Relaxed structures from a DFT study of TaF5 (C2/m)

They can include metastable forms and reference structures, such as a clean host or a free molecule. Learned potentials proposed many of the starting structures, and made any amorphous part.

A crystal (TaF5), relaxed in rev-vdW-DF2:
{"group": "C2/m", "cell": {"a": 9.645, "b": 14.52, "c": 5.076, "beta": 97.2}, "sites": [["F", "4i", 0.1301, 0, 0.4362], ["F", "4i", 0.1595, 0.5, 0.8981], ["F", "8j", 0.1094, 0.1847, 0.3292], ["F", "8j", 0.1191, 0.2867, 0.8735], ["F", "8j", 0.1212, 0.0951, 0.8793], ["F", "8j", 0.1328, 0.4041, 0.3545], ["Ta", "4g", 0, 0.2024, 0], ["Ta", "4i", 0.2409, 0.5, 0.2558]]}
